Monoclinic RaBaSrSe3 from first principles

This crystal was built from RaSr2Se3 (P-3m1; itself a constructed crystal) by replacing 50% of the Sr by Ba in an ordered pattern.

The geometry is from HSE06 (our DFT code, 540 eV cutoff) under symmetry constraints. Single-point runs followed with r2SCAN+SOC (our DFT code). Values from r2SCAN (our DFT code) follow a separate relaxation.

Computing times, on virtual CPUs of a shared AMD EPYC server
Method | k-points | One run
HSE06 (our DFT code) | 3×3×3 | 5 min on 4 CPUs
r2SCAN (our DFT code) | 5×5×5 | 3.5 min on 2 CPUs
TASK (VASP) | 5×5×5 | not given
r2SCAN+SOC (our DFT code) | 5×5×5 | 2.8 min on 8 CPUs
DD-r2SCANH (our DFT code) | 3×3×3 | 2.6 min on 4 CPUs
One run is the wall time to compute the 12-atom cell from scratch, at fixed geometry with those k-points, plus any analysis of its bands, orbitals and charges, which differs between methods. One run of DD-r2SCANH (our DFT code) leaves out the run for its permittivity. Semilocal runs correct the energies, forces and stresses of HSE06 (our DFT code) for a coarse k-mesh, and a single run's time leaves them out.

The HSE06 k-mesh is coarse, which can put its gap about 0.1 eV off.

The crystal is monoclinic (C2/m). Its primitive cell in POSCAR format:
RaBaSrSe3
1.0
-4.6511 0 0
0 8.0646 0.0004
2.3255 -4.0329 -11.4122
Se Ba Sr Ra
6 2 2 2
Direct
0.75 0.75 0.5
0.25 0.25 0.5
0.5915 0.9147 0.183
0.0871 0.4303 0.1741
0.4129 0.0697 0.8259
0.9085 0.5853 0.817
0.8311 0.1628 0.6621
0.6689 0.3372 0.3379
0.3302 0.6654 0.6603
0.1698 0.8346 0.3397
0.0019 0.9988 0.0038
0.4981 0.5012 0.9962

Ba has 6 Se at 3.25 to 3.30 Å; Ra has 6 Se at 3.35 to 3.40 Å; Sr has 6 Se at 3.20 to 3.26 Å.

Property | HSE06 | r2SCAN | r2SCAN+SOC
Band gap (eV) | 2.94 | 2.50 | 2.36
Formation energy (eV/atom) | −2.208 | −2.315 | n/a
Volume per atom (Å³) | 35.67 | 35.84 | n/a
Harmonic-mean hole mass (m_e) | n/a | 0.52 | n/a

In HSE06 the gap is indirect.

At 0 K, HSE06 finds no imaginary vibration at the zone centre. Its HSE06 energy of mixing from RaSr2Se3 and RaBa2Se3 in the P-3m1 structure is +10 meV/atom.